Relaxed structures from a DFT study of an N vacancy near the interface of pseudomorphic Al0.25Ga0.75N on GaN(0001)

They can include metastable forms and reference structures, such as a clean host or a free molecule. Learned potentials proposed many of the starting structures, and made any amorphous part.

A periodic cell (Al20Ga140N159, charge -1), relaxed in r2SCAN:
319
Lattice="12.7344 0 0 0 11.0283 0 0 0 25.7721" pbc="T T T"
N 3.181 1.839 0.665
N 6.364 1.841 0.71
N 9.548 1.839 0.663
N 12.732 1.842 0.708
N 1.587 4.596 0.709
N 4.773 4.596 0.71
N 7.954 4.596 0.709
N 11.141 4.596 0.708
N 3.18 7.356 0.711
N 6.363 7.354 0.664
N 9.547 7.357 0.708
N 12.732 7.354 0.664
N 1.591 10.11 0.711
N 4.77 10.11 0.713
N 7.957 10.11 0.708
N 11.138 10.11 0.707
Ga 1.594 0.924 1.337
Ga 4.766 0.924 1.339
Ga 7.96 0.924 1.335
Ga 11.135 0.924 1.333
Ga 3.179 3.672 1.337
Ga 6.362 3.678 1.347
Ga 9.547 3.672 1.334
Ga 12.731 3.678 1.346
Ga 1.583 6.438 1.335
Ga 4.776 6.438 1.337
Ga 7.949 6.439 1.334
Ga 11.144 6.439 1.334
Ga 6.364 9.186 1.337
Ga 9.548 9.194 1.346
Ga 12.731 9.187 1.336
Ga 3.179 9.192 1.351
N 1.585 0.926 3.292
N 4.762 0.925 3.294
N 7.949 0.925 3.289
N 11.133 0.926 3.287
N 3.172 3.678 3.292
N 6.353 3.681 3.297
N 9.539 3.679 3.288
N 12.724 3.682 3.296
N 1.581 6.439 3.289
N 4.765 6.439 3.293
N 7.945 6.442 3.287
N 11.135 6.442 3.289
N 3.173 9.196 3.302
N 6.356 9.194 3.292
N 9.542 9.2 3.296
N 12.726 9.196 3.291
Ga 3.172 1.845 3.942
Ga 6.356 1.843 3.933
Ga 9.542 1.841 3.931
Ga 12.724 1.843 3.932
Ga 1.581 4.602 3.932
Ga 4.76 4.601 3.936
Ga 7.945 4.603 3.925
Ga 11.13 4.603 3.928
Ga 3.171 7.357 3.937
Ga 6.354 7.358 3.936
Ga 9.538 7.361 3.926
Ga 12.727 7.361 3.933
Ga 1.581 10.118 3.938
Ga 4.765 10.115 3.936
Ga 7.947 10.116 3.932
Ga 11.135 10.118 3.934
N 3.165 1.849 5.895
N 6.35 1.846 5.885
N 9.537 1.841 5.88
N 12.719 1.848 5.883
N 1.574 4.605 5.883
N 4.751 4.604 5.889
N 7.934 4.607 5.875
N 11.122 4.608 5.878
N 3.164 7.36 5.89
N 6.346 7.362 5.887
N 9.529 7.369 5.875
N 12.725 7.366 5.882
N 1.577 10.123 5.893
N 4.758 10.118 5.889
N 7.942 10.119 5.885
N 11.13 10.123 5.886
Ga 1.57 0.933 6.543
Ga 4.758 0.928 6.532
Ga 7.943 0.929 6.527
Ga 11.133 0.933 6.536
Ga 3.158 3.688 6.541
Ga 6.344 3.685 6.526
Ga 9.524 3.682 6.506
Ga 12.715 3.687 6.524
Ga 1.574 6.437 6.537
Ga 4.755 6.442 6.532
Ga 7.942 6.445 6.521
Ga 11.125 6.455 6.508
Ga 3.166 9.198 6.536
Ga 6.351 9.2 6.53
Ga 9.537 9.206 6.527
Ga 12.719 9.202 6.533
N 9.504 3.679 8.444
N 11.119 6.474 8.445
N 1.562 0.941 8.496
N 4.754 0.927 8.483
N 7.939 0.932 8.477
N 11.136 0.942 8.488
N 3.143 3.69 8.493
N 6.333 3.686 8.476
N 12.697 3.697 8.468
N 1.567 6.431 8.489
N 4.749 6.444 8.483
N 7.937 6.449 8.469
N 3.161 9.196 8.49
N 6.348 9.202 8.48
N 9.536 9.218 8.479
N 12.717 9.207 8.483
Ga 3.163 1.849 9.13
Ga 6.348 1.848 9.123
Ga 9.536 1.851 9.117
Ga 4.741 4.604 9.127
Ga 7.929 4.609 9.108
Ga 11.088 4.628 9.058
Ga 3.152 7.353 9.137
Ga 6.343 7.362 9.119
Ga 9.528 7.375 9.111
Ga 12.716 7.365 9.12
Ga 1.57 10.127 9.132
Ga 4.755 10.116 9.128
Ga 7.94 10.125 9.123
Ga 11.132 10.136 9.135
Ga 12.713 1.882 9.165
Ga 1.54 4.595 9.163
N 11.007 4.677 10.954
N 3.175 1.841 11.073
N 6.353 1.843 11.075
N 9.545 1.85 11.064
N 12.723 1.916 11.126
N 1.514 4.572 11.123
N 4.732 4.601 11.074
N 7.905 4.616 11.056
N 3.146 7.339 11.091
N 6.338 7.362 11.067
N 9.511 7.399 11.059
N 12.721 7.363 11.067
N 1.575 10.127 11.079
N 4.758 10.109 11.08
N 7.939 10.13 11.074
N 11.143 10.147 11.09
Ga 1.575 0.944 11.734
Ga 4.762 0.921 11.721
Ga 7.957 0.938 11.716
Ga 3.14 3.675 11.732
Ga 6.332 3.686 11.705
Ga 9.502 3.697 11.681
Ga 4.752 6.435 11.721
Ga 7.937 6.451 11.705
Ga 11.102 6.472 11.682
Ga 3.161 9.184 11.715
Ga 6.356 9.196 11.717
Ga 9.543 9.227 11.709
Ga 12.726 9.196 11.723
Ga 11.159 0.969 11.755
Ga 12.535 3.795 11.849
Ga 1.552 6.4 11.757
N 9.512 3.641 13.637
N 6.381 3.673 13.649
N 11.148 6.5 13.638
N 1.699 0.871 13.674
N 4.783 0.906 13.679
N 8.025 0.941 13.673
N 11.221 1.026 13.711
N 3.259 3.601 13.672
N 1.526 6.314 13.713
N 4.811 6.437 13.678
N 7.928 6.465 13.664
N 0.017 9.135 13.68
N 3.189 9.128 13.66
N 6.382 9.149 13.674
N 9.576 9.233 13.654
Ga 11.231 4.553 14.022
Al 3.227 1.808 14.281
Ga 6.396 1.835 14.285
Al 9.6 1.857 14.267
Ga 4.794 4.583 14.293
Ga 7.969 4.604 14.279
Al 0.001 7.313 14.27
Ga 3.153 7.274 14.294
Al 6.367 7.349 14.274
Ga 9.555 7.376 14.278
Ga 1.611 10.076 14.295
Ga 4.778 10.077 14.289
Ga 7.974 10.119 14.289
Ga 11.191 10.159 14.288
Ga 0.225 2.005 14.367
Ga 1.543 4.31 14.365
N 11.239 4.542 16.117
N 3.212 1.82 16.183
N 9.575 1.827 16.165
N 6.391 1.865 16.246
N 7.956 4.572 16.239
N 0.02 7.34 16.168
N 6.381 7.343 16.171
N 9.567 7.377 16.238
N 4.761 10.075 16.25
N 8.006 10.084 16.248
N 11.129 10.08 16.245
N 0.03 1.828 16.332
N 1.612 4.57 16.329
N 4.837 4.565 16.255
N 3.201 7.37 16.252
N 1.644 10.068 16.257
Ga 4.796 0.908 16.849
Ga 7.992 0.919 16.842
Ga 11.158 0.906 16.849
Al 0.033 3.655 16.834
Al 6.399 3.667 16.841
Ga 9.608 3.671 16.789
Ga 4.797 6.422 16.849
Ga 7.972 6.428 16.838
Ga 11.172 6.391 16.788
Ga 0.014 9.167 16.844
Al 3.202 9.169 16.845
Ga 6.385 9.173 16.846
Al 9.572 9.178 16.835
Ga 1.631 0.893 16.872
Ga 3.222 3.651 16.872
Ga 1.604 6.423 16.851
N 0.01 3.669 18.74
N 6.389 3.666 18.737
N 3.201 9.178 18.741
N 9.566 9.18 18.732
N 1.652 0.921 18.831
N 4.764 0.926 18.811
N 8.01 0.931 18.804
N 11.119 0.924 18.817
N 3.211 3.622 18.83
N 9.577 3.634 18.772
N 1.574 6.449 18.819
N 4.825 6.442 18.811
N 7.94 6.444 18.801
N 11.19 6.433 18.772
N 0.012 9.141 18.808
N 6.384 9.143 18.807
Ga 0.015 1.834 19.397
Al 3.206 1.824 19.421
Ga 6.386 1.835 19.406
Al 9.568 1.837 19.395
Ga 1.601 4.582 19.398
Ga 4.804 4.583 19.413
Ga 7.98 4.582 19.391
Ga 11.164 4.583 19.399
Al 0.008 7.338 19.396
Ga 3.198 7.348 19.412
Al 6.383 7.343 19.405
Ga 9.571 7.344 19.389
Ga 1.612 10.089 19.413
Ga 4.786 10.095 19.409
Ga 7.982 10.098 19.402
Ga 11.15 10.096 19.406
N 3.198 1.829 21.31
N 9.56 1.837 21.291
N 0.005 7.344 21.292
N 6.379 7.346 21.298
N 0.011 1.869 21.366
N 6.379 1.87 21.369
N 1.57 4.569 21.367
N 4.822 4.571 21.374
N 7.939 4.569 21.358
N 11.184 4.571 21.364
N 3.195 7.384 21.373
N 9.562 7.383 21.357
N 1.634 10.079 21.374
N 4.753 10.083 21.371
N 8.002 10.085 21.365
N 11.118 10.083 21.369
Ga 1.606 0.915 21.968
Ga 4.782 0.915 21.973
Ga 7.978 0.918 21.965
Ga 11.145 0.919 21.961
Al 0.01 3.67 21.964
Ga 3.194 3.664 21.968
Al 6.38 3.671 21.968
Ga 9.561 3.665 21.966
Ga 1.592 6.43 21.964
Ga 4.793 6.432 21.971
Ga 7.965 6.43 21.961
Ga 11.156 6.43 21.966
Ga 0.007 9.174 21.967
Al 3.193 9.183 21.974
Ga 6.378 9.177 21.968
Al 9.56 9.183 21.965
N 1.63 0.936 23.928
N 4.746 0.936 23.931
N 7.998 0.937 23.925
N 11.11 0.937 23.924
N 3.188 3.634 23.928
N 9.554 3.634 23.926
N 0.003 3.674 23.861
N 6.373 3.674 23.863
N 1.559 6.451 23.926
N 4.814 6.451 23.929
N 7.928 6.451 23.923
N 11.18 6.451 23.926
N 0.003 9.147 23.927
N 6.371 9.148 23.927
N 3.188 9.188 23.868
N 9.553 9.187 23.861
Ga 0.003 1.84 24.526
Al 3.186 1.836 24.538
Ga 6.372 1.84 24.529
Al 9.554 1.836 24.535
Ga 1.591 4.591 24.526
Ga 4.783 4.591 24.528
Ga 7.959 4.591 24.527
Ga 11.15 4.591 24.527
Al 0.003 7.35 24.537
Ga 3.186 7.354 24.529
Al 6.371 7.35 24.537
Ga 9.553 7.354 24.527
Ga 1.598 10.105 24.529
Ga 4.775 10.104 24.532
Ga 7.966 10.105 24.527
Ga 11.142 10.105 24.525

A periodic cell (Al20Ga140N159, charge +1), relaxed in r2SCAN:
319
Lattice="12.7344 0 0 0 11.0283 0 0 0 25.7721" pbc="T T T"
N -0.001 1.841 0.716
N 3.182 1.839 0.67
N 6.366 1.841 0.715
N 9.55 1.839 0.67
N 1.589 4.595 0.716
N 4.776 4.595 0.715
N 7.956 4.595 0.715
N 11.143 4.595 0.716
N -0.001 7.353 0.67
N 3.182 7.355 0.715
N 6.366 7.353 0.669
N 9.55 7.355 0.715
N 1.592 10.109 0.715
N 4.772 10.109 0.715
N 7.96 10.109 0.715
N 11.14 10.109 0.715
Ga 1.596 0.923 1.34
Ga 4.769 0.923 1.339
Ga 7.963 0.923 1.339
Ga 11.136 0.923 1.34
Ga 3.182 3.671 1.34
Ga 9.549 3.671 1.34
Ga 1.585 6.437 1.34
Ga 4.779 6.437 1.339
Ga 7.953 6.437 1.339
Ga 11.146 6.437 1.34
Ga 6.366 9.185 1.338
Ga 12.733 9.185 1.34
Ga 6.366 3.677 1.351
Ga 12.733 3.677 1.352
Ga 3.182 9.191 1.351
Ga 9.55 9.191 1.351
N 1.592 0.921 3.298
N 4.772 0.921 3.297
N 7.96 0.921 3.297
N 11.139 0.921 3.298
N 3.182 3.675 3.298
N 6.366 3.677 3.304
N 9.55 3.675 3.298
N 12.733 3.677 3.306
N 1.588 6.435 3.298
N 4.776 6.435 3.297
N 7.956 6.435 3.297
N 11.143 6.435 3.298
N 3.182 9.191 3.304
N 6.366 9.189 3.296
N 9.55 9.191 3.304
N 12.733 9.189 3.298
Ga -0.001 1.838 3.931
Ga 3.182 1.839 3.935
Ga 6.366 1.838 3.93
Ga 9.55 1.839 3.935
Ga 1.592 4.596 3.931
Ga 4.773 4.596 3.931
Ga 7.959 4.596 3.931
Ga 11.14 4.596 3.931
Ga -0.001 7.353 3.935
Ga 3.182 7.352 3.931
Ga 6.366 7.353 3.933
Ga 9.55 7.352 3.931
Ga 1.59 10.111 3.931
Ga 4.775 10.11 3.929
Ga 7.957 10.11 3.929
Ga 11.142 10.111 3.931
N -0.001 1.839 5.892
N 3.182 1.839 5.894
N 6.366 1.838 5.888
N 9.55 1.839 5.894
N 1.591 4.596 5.892
N 4.773 4.596 5.89
N 7.959 4.596 5.89
N 11.141 4.596 5.892
N -0.001 7.352 5.894
N 3.182 7.352 5.891
N 6.366 7.353 5.89
N 9.55 7.352 5.891
N 1.59 10.111 5.891
N 4.774 10.11 5.888
N 7.958 10.11 5.888
N 11.142 10.111 5.891
Ga 1.59 0.92 6.522
Ga 4.775 0.919 6.519
Ga 7.957 0.919 6.519
Ga 11.142 0.92 6.522
Ga -0.001 3.677 6.519
Ga 3.183 3.678 6.522
Ga 6.366 3.676 6.52
Ga 9.549 3.678 6.522
Ga 1.591 6.434 6.522
Ga 4.774 6.434 6.52
Ga 7.958 6.434 6.52
Ga 11.14 6.434 6.522
Ga -0.001 9.192 6.52
Ga 3.183 9.191 6.52
Ga 6.366 9.191 6.519
Ga 9.549 9.191 6.52
N 1.588 0.921 8.486
N 4.774 0.919 8.479
N 7.957 0.919 8.479
N 11.143 0.921 8.486
N 3.18 3.678 8.486
N 6.366 3.677 8.482
N 9.552 3.678 8.486
N 12.733 3.677 8.488
N 1.591 6.431 8.486
N 4.774 6.434 8.48
N 7.958 6.434 8.48
N 11.141 6.431 8.486
N 3.182 9.191 8.482
N 6.366 9.191 8.478
N 9.55 9.191 8.482
N 12.733 9.191 8.48
Ga -0.001 1.839 9.108
Ga 3.185 1.837 9.108
Ga 6.366 1.837 9.11
Ga 9.546 1.837 9.108
Ga 1.591 4.596 9.108
Ga 4.775 4.598 9.11
Ga 7.957 4.598 9.11
Ga 11.141 4.596 9.108
Ga -0.001 7.355 9.108
Ga 3.185 7.353 9.11
Ga 6.366 7.354 9.108
Ga 9.547 7.353 9.11
Ga 1.59 10.109 9.11
Ga 4.776 10.11 9.11
Ga 7.956 10.11 9.11
Ga 11.142 10.109 9.11
N -0.001 1.845 11.094
N 3.184 1.838 11.066
N 6.366 1.836 11.07
N 9.548 1.838 11.066
N 1.586 4.594 11.094
N 4.771 4.598 11.072
N 7.962 4.598 11.072
N 11.146 4.594 11.094
N 3.181 7.349 11.072
N 9.551 7.349 11.072
N -0.001 7.355 11.066
N 6.366 7.352 11.066
N 1.587 10.114 11.072
N 4.776 10.11 11.07
N 7.956 10.11 11.07
N 11.145 10.114 11.072
Ga 1.601 0.918 11.701
Ga 4.776 0.918 11.706
Ga 7.956 0.918 11.706
Ga 11.131 0.918 11.702
Ga -0.001 3.678 11.683
Ga 3.191 3.67 11.702
Ga 6.366 3.675 11.693
Ga 9.541 3.67 11.702
Ga 1.589 6.445 11.702
Ga 4.777 6.436 11.705
Ga 7.955 6.436 11.705
Ga 11.143 6.444 11.702
Ga -0.001 9.193 11.705
Ga 3.184 9.192 11.693
Ga 6.366 9.189 11.706
Ga 9.548 9.192 11.693
N 6.366 3.676 13.644
N 3.175 9.193 13.643
N 9.556 9.191 13.643
N 4.74 0.938 13.667
N 7.992 0.938 13.667
N 1.615 0.955 13.665
N 11.117 0.954 13.665
N 3.166 3.639 13.665
N 9.566 3.639 13.665
N 1.549 6.439 13.665
N 11.183 6.439 13.665
N 4.803 6.452 13.667
N 7.929 6.452 13.667
N 6.366 9.156 13.667
N 12.733 9.155 13.667
Ga -0.001 1.825 14.289
Al 3.187 1.837 14.277
Ga 6.366 1.836 14.287
Al 9.546 1.837 14.277
Ga 1.604 4.604 14.288
Ga 4.779 4.602 14.289
Ga 7.953 4.601 14.289
Ga 11.128 4.604 14.288
Al -0.001 7.356 14.277
Ga 3.188 7.355 14.289
Al 6.366 7.355 14.274
Ga 9.544 7.355 14.289
Ga 1.587 10.106 14.29
Ga 4.775 10.109 14.287
Ga 7.957 10.109 14.287
Ga 11.144 10.106 14.29
N 3.184 1.839 16.164
N 9.549 1.839 16.164
N -0.001 1.887 16.224
N 6.366 1.874 16.24
N 1.55 4.573 16.224
N 4.803 4.578 16.238
N 7.929 4.578 16.238
N 11.182 4.573 16.224
N -0.001 7.356 16.164
N 3.179 7.388 16.238
N 6.366 7.352 16.165
N 9.552 7.388 16.238
N 1.62 10.097 16.239
N 4.742 10.091 16.24
N 7.989 10.091 16.24
N 11.112 10.096 16.239
Al 6.366 3.676 16.846
Al 3.183 9.192 16.846
Al 9.549 9.192 16.846
Ga 1.605 0.924 16.851
Ga 4.771 0.921 16.852
Ga 7.961 0.921 16.852
Ga 11.127 0.924 16.851
Ga 3.188 3.665 16.85
Ga 9.544 3.664 16.85
Al 12.733 3.678 16.851
Ga 1.582 6.445 16.85
Ga 4.781 6.439 16.852
Ga 7.95 6.439 16.852
Ga 11.15 6.445 16.851
Ga 6.366 9.183 16.851
Ga 12.733 9.188 16.854
N 6.366 3.678 18.732
N 12.733 3.678 18.73
N 3.181 9.191 18.733
N 9.551 9.191 18.733
N 1.621 0.942 18.798
N 4.74 0.94 18.802
N 7.992 0.94 18.802
N 11.111 0.941 18.798
N 3.179 3.641 18.798
N 9.552 3.641 18.798
N 1.557 6.45 18.798
N 4.807 6.454 18.802
N 7.925 6.454 18.802
N 11.175 6.451 18.798
N 6.366 9.154 18.803
N 12.733 9.153 18.803
Al 3.182 1.84 19.411
Ga 6.366 1.846 19.414
Al 9.55 1.84 19.411
Ga 12.733 1.847 19.417
Ga 1.585 4.593 19.417
Ga 4.78 4.594 19.414
Ga 7.951 4.594 19.414
Ga 11.147 4.593 19.417
Al -0.001 7.353 19.412
Ga 3.183 7.361 19.414
Al 6.366 7.354 19.412
Ga 9.549 7.361 19.414
Ga 1.596 10.107 19.415
Ga 4.768 10.107 19.414
Ga 7.963 10.107 19.414
Ga 11.135 10.107 19.415
N 3.182 1.84 21.296
N 9.55 1.84 21.296
N -0.001 7.353 21.296
N 6.366 7.353 21.298
N -0.001 1.878 21.367
N 6.366 1.877 21.367
N 1.557 4.577 21.367
N 4.806 4.577 21.366
N 7.925 4.577 21.366
N 11.175 4.577 21.367
N 3.181 7.391 21.366
N 9.551 7.391 21.366
N 1.623 10.093 21.366
N 4.741 10.091 21.367
N 7.991 10.092 21.367
N 11.109 10.092 21.366
Ga 1.597 0.924 21.978
Ga 4.767 0.924 21.976
Ga 7.965 0.924 21.976
Ga 11.134 0.924 21.978
Ga 3.182 3.669 21.977
Al 6.366 3.677 21.976
Ga 9.549 3.669 21.977
Al 12.733 3.678 21.979
Ga 1.584 6.439 21.977
Ga 4.781 6.438 21.976
Ga 7.951 6.438 21.976
Ga 11.148 6.439 21.977
Al 3.182 9.192 21.976
Ga 6.366 9.184 21.976
Al 9.549 9.192 21.976
Ga 12.733 9.184 21.976
N 1.625 0.941 23.93
N 4.739 0.941 23.93
N 7.993 0.941 23.93
N 11.107 0.94 23.93
N 3.182 3.637 23.93
N 9.55 3.637 23.93
N 6.366 3.678 23.866
N 12.733 3.677 23.868
N 1.555 6.454 23.93
N 4.809 6.454 23.93
N 7.923 6.454 23.93
N 11.176 6.454 23.93
N 3.182 9.191 23.867
N 6.366 9.151 23.93
N 9.55 9.191 23.867
N 12.733 9.151 23.93
Ga -0.001 1.844 24.536
Al 3.182 1.839 24.544
Ga 6.366 1.844 24.535
Al 9.55 1.839 24.544
Ga 1.587 4.594 24.536
Ga 4.778 4.594 24.535
Ga 7.954 4.594 24.535
Ga 11.145 4.594 24.536
Al -0.001 7.353 24.544
Ga 3.182 7.358 24.535
Al 6.366 7.353 24.543
Ga 9.55 7.358 24.535
Ga 1.594 10.108 24.535
Ga 4.77 10.108 24.535
Ga 7.962 10.108 24.535
Ga 11.137 10.108 24.535

A periodic cell (Al20Ga140N159, net moment 1 μB), relaxed in r2SCAN:
319
Lattice="12.7344 0 0 0 11.0283 0 0 0 25.7721" pbc="T T T"
N 0 1.839 0.712
N 3.184 1.837 0.667
N 6.367 1.839 0.712
N 9.55 1.837 0.666
N 1.59 4.593 0.712
N 4.777 4.593 0.712
N 7.957 4.593 0.712
N 11.144 4.593 0.712
N 0 7.351 0.666
N 3.184 7.352 0.712
N 6.367 7.351 0.668
N 9.55 7.352 0.712
N 1.593 10.107 0.712
N 4.774 10.107 0.712
N 7.96 10.107 0.712
N 11.14 10.107 0.712
Ga 1.597 0.92 1.337
Ga 4.77 0.92 1.337
Ga 7.963 0.92 1.337
Ga 11.137 0.92 1.337
Ga 0 3.675 1.349
Ga 3.184 3.669 1.337
Ga 9.55 3.669 1.337
Ga 1.586 6.435 1.337
Ga 4.78 6.434 1.339
Ga 7.954 6.434 1.339
Ga 11.147 6.435 1.337
Ga 0 9.182 1.337
Ga 3.184 9.188 1.349
Ga 6.367 9.183 1.338
Ga 9.55 9.188 1.349
Ga 6.367 3.675 1.35
N 1.594 0.914 3.293
N 4.773 0.915 3.293
N 7.959 0.915 3.293
N 11.139 0.914 3.293
N -0.001 3.671 3.301
N 3.183 3.669 3.293
N 6.366 3.671 3.303
N 9.549 3.669 3.293
N 1.589 6.428 3.294
N 4.776 6.428 3.296
N 7.956 6.428 3.296
N 11.144 6.428 3.294
N -0.001 9.18 3.292
N 3.184 9.183 3.301
N 6.366 9.182 3.294
N 9.549 9.183 3.3
Ga -0.001 1.831 3.929
Ga 3.184 1.834 3.934
Ga 6.367 1.832 3.933
Ga 9.549 1.834 3.933
Ga 1.592 4.59 3.931
Ga 4.774 4.589 3.935
Ga 7.959 4.589 3.934
Ga 11.141 4.59 3.931
Ga -0.001 7.344 3.937
Ga 3.183 7.344 3.934
Ga 6.367 7.346 3.936
Ga 9.55 7.344 3.933
Ga 1.591 10.102 3.928
Ga 4.776 10.104 3.931
Ga 7.957 10.104 3.931
Ga 11.142 10.102 3.928
N -0.001 1.826 5.885
N 3.185 1.832 5.887
N 6.366 1.83 5.888
N 9.547 1.832 5.887
N 1.591 4.585 5.887
N 4.773 4.585 5.891
N 7.959 4.585 5.891
N 11.141 4.585 5.887
N -0.001 7.338 5.893
N 3.182 7.339 5.89
N 6.366 7.343 5.891
N 9.551 7.339 5.89
N 1.592 10.096 5.882
N 4.775 10.1 5.887
N 7.958 10.1 5.887
N 11.141 10.096 5.882
Ga 1.595 0.906 6.514
Ga 4.775 0.91 6.524
Ga 7.957 0.91 6.524
Ga 11.137 0.906 6.514
Ga -0.001 3.665 6.521
Ga 3.18 3.668 6.53
Ga 6.366 3.667 6.529
Ga 9.552 3.668 6.53
Ga 1.591 6.418 6.531
Ga 4.774 6.422 6.528
Ga 7.958 6.422 6.528
Ga 11.141 6.419 6.531
Ga -0.001 9.179 6.52
Ga 3.184 9.178 6.523
Ga 6.366 9.181 6.525
Ga 9.549 9.178 6.523
N 1.601 0.899 8.464
N 4.775 0.908 8.479
N 7.956 0.908 8.479
N 11.131 0.899 8.464
N 3.175 3.668 8.489
N 6.366 3.667 8.488
N 9.556 3.668 8.488
N 12.733 3.654 8.476
N 1.589 6.41 8.49
N 4.775 6.419 8.483
N 7.957 6.419 8.483
N 11.143 6.41 8.489
N -0.001 9.175 8.473
N 3.185 9.173 8.479
N 6.366 9.179 8.48
N 9.547 9.173 8.479
Ga -0.001 1.806 9.081
Ga 3.183 1.827 9.113
Ga 6.366 1.826 9.119
Ga 9.549 1.827 9.113
Ga 1.576 4.572 9.139
Ga 4.769 4.583 9.126
Ga 7.962 4.583 9.126
Ga 11.155 4.572 9.137
Ga -0.001 7.339 9.116
Ga 3.182 7.335 9.119
Ga 6.366 7.341 9.117
Ga 9.55 7.335 9.118
Ga 1.592 10.093 9.109
Ga 4.775 10.099 9.116
Ga 7.957 10.099 9.116
Ga 11.141 10.093 9.109
N -0.001 1.757 11.016
N 3.183 1.833 11.066
N 6.366 1.829 11.074
N 9.55 1.833 11.065
N 1.556 4.562 11.112
N 4.763 4.583 11.086
N 7.969 4.583 11.085
N 11.174 4.564 11.109
N -0.001 7.342 11.065
N 3.18 7.33 11.074
N 6.367 7.343 11.071
N 9.553 7.33 11.073
N 1.595 10.085 11.063
N 4.776 10.103 11.073
N 7.957 10.103 11.073
N 11.138 10.084 11.063
Ga 1.601 0.892 11.691
Ga 4.772 0.915 11.711
Ga 7.961 0.915 11.711
Ga 11.131 0.892 11.691
Ga 3.164 3.666 11.73
Ga 6.366 3.669 11.706
Ga 9.568 3.666 11.73
Ga 1.581 6.419 11.715
Ga 4.775 6.425 11.715
Ga 7.958 6.425 11.715
Ga 11.152 6.419 11.713
Ga -0.001 9.178 11.706
Ga 3.185 9.174 11.699
Ga 6.366 9.183 11.712
Ga 9.548 9.174 11.699
Ga 12.73 3.554 11.774
N 1.633 0.933 13.65
N 11.099 0.93 13.65
N 3.187 9.2 13.646
N 9.547 9.197 13.646
N 4.74 0.957 13.671
N 7.994 0.956 13.671
N 3.111 3.667 13.691
N 6.367 3.69 13.655
N 9.624 3.667 13.691
N 1.563 6.489 13.668
N 4.806 6.457 13.674
N 7.929 6.456 13.674
N 11.174 6.486 13.667
N 0 9.168 13.666
N 6.367 9.164 13.672
Ga 12.732 1.893 14.157
Ga 6.367 1.85 14.289
Al 3.17 1.856 14.273
Al 9.563 1.855 14.272
Ga 1.474 4.647 14.328
Ga 4.751 4.604 14.291
Ga 7.983 4.603 14.291
Ga 11.264 4.644 14.324
Al 0.001 7.375 14.277
Ga 3.19 7.365 14.291
Al 6.367 7.358 14.277
Ga 9.545 7.363 14.291
Ga 1.591 10.115 14.284
Ga 4.774 10.124 14.285
Ga 7.96 10.123 14.285
Ga 11.142 10.113 14.284
N 0 1.92 16.162
N 3.186 1.853 16.165
N 6.368 1.885 16.245
N 9.549 1.853 16.164
N 4.806 4.589 16.245
N 7.929 4.589 16.244
N 0.001 7.37 16.172
N 3.185 7.405 16.247
N 6.368 7.363 16.17
N 9.551 7.404 16.246
N 1.621 10.109 16.239
N 4.745 10.104 16.242
N 7.99 10.104 16.241
N 11.113 10.109 16.239
N 1.571 4.601 16.282
N 11.167 4.599 16.278
Ga 1.588 0.949 16.818
Ga 4.769 0.934 16.846
Ga 7.966 0.934 16.846
Ga 11.147 0.949 16.818
Al 0.001 3.697 16.842
Al 6.368 3.688 16.842
Ga 0 9.202 16.848
Al 3.184 9.208 16.843
Ga 6.367 9.195 16.847
Al 9.551 9.207 16.843
Ga 3.189 3.68 16.852
Ga 9.547 3.68 16.85
Ga 4.781 6.449 16.851
Ga 7.954 6.449 16.85
Ga 1.587 6.463 16.862
Ga 11.149 6.462 16.86
N 0 3.683 18.735
N 6.367 3.687 18.734
N 3.183 9.203 18.735
N 9.551 9.203 18.734
N 4.742 0.948 18.803
N 7.993 0.948 18.803
N 1.619 0.954 18.783
N 11.116 0.954 18.783
N 3.186 3.647 18.809
N 9.549 3.648 18.807
N 1.559 6.468 18.815
N 4.808 6.463 18.807
N 7.927 6.463 18.806
N 11.177 6.467 18.813
N 0 9.165 18.804
N 6.367 9.162 18.804
Al 3.181 1.847 19.403
Al 9.554 1.847 19.402
Ga 0.001 1.855 19.409
Ga 6.368 1.855 19.408
Ga 1.587 4.601 19.408
Ga 4.782 4.601 19.412
Ga 7.953 4.601 19.411
Ga 11.149 4.601 19.407
Al 0 7.367 19.415
Ga 3.185 7.372 19.413
Al 6.368 7.362 19.409
Ga 9.55 7.372 19.413
Ga 1.597 10.122 19.402
Ga 4.771 10.117 19.409
Ga 7.965 10.117 19.409
Ga 11.138 10.122 19.402
N 3.182 1.843 21.293
N 9.553 1.843 21.293
N 0 7.361 21.302
N 6.368 7.359 21.298
N 0 1.882 21.366
N 6.368 1.883 21.366
N 1.559 4.583 21.366
N 4.809 4.583 21.369
N 7.926 4.583 21.369
N 11.176 4.583 21.366
N 3.185 7.398 21.37
N 9.55 7.398 21.369
N 1.625 10.1 21.362
N 4.743 10.097 21.367
N 7.992 10.097 21.367
N 11.11 10.1 21.362
Ga 1.598 0.93 21.972
Ga 4.769 0.929 21.97
Ga 7.966 0.93 21.97
Ga 11.137 0.929 21.972
Al 0 3.683 21.971
Ga 3.183 3.674 21.97
Al 6.367 3.682 21.973
Ga 9.552 3.674 21.97
Ga 1.586 6.444 21.972
Ga 4.783 6.444 21.973
Ga 7.953 6.443 21.973
Ga 11.149 6.444 21.972
Ga 0 9.193 21.97
Al 3.183 9.198 21.972
Ga 6.367 9.189 21.972
Al 9.551 9.198 21.971
N 1.627 0.942 23.928
N 4.74 0.942 23.927
N 7.994 0.942 23.927
N 11.108 0.942 23.928
N 3.184 3.638 23.927
N 9.551 3.638 23.927
N 0 3.679 23.864
N 6.367 3.679 23.866
N 1.557 6.456 23.929
N 4.81 6.456 23.93
N 7.924 6.456 23.929
N 11.177 6.456 23.928
N 0 9.154 23.927
N 3.183 9.194 23.865
N 6.367 9.153 23.929
N 9.551 9.194 23.864
Ga 0 1.845 24.532
Al 3.184 1.841 24.54
Ga 6.367 1.845 24.531
Al 9.551 1.841 24.54
Ga 1.588 4.595 24.531
Ga 4.779 4.595 24.532
Ga 7.955 4.595 24.532
Ga 11.146 4.595 24.531
Al 0 7.355 24.539
Ga 3.184 7.359 24.532
Al 6.367 7.355 24.541
Ga 9.551 7.359 24.532
Ga 1.595 10.11 24.532
Ga 4.771 10.11 24.531
Ga 7.963 10.11 24.531
Ga 11.139 10.11 24.532
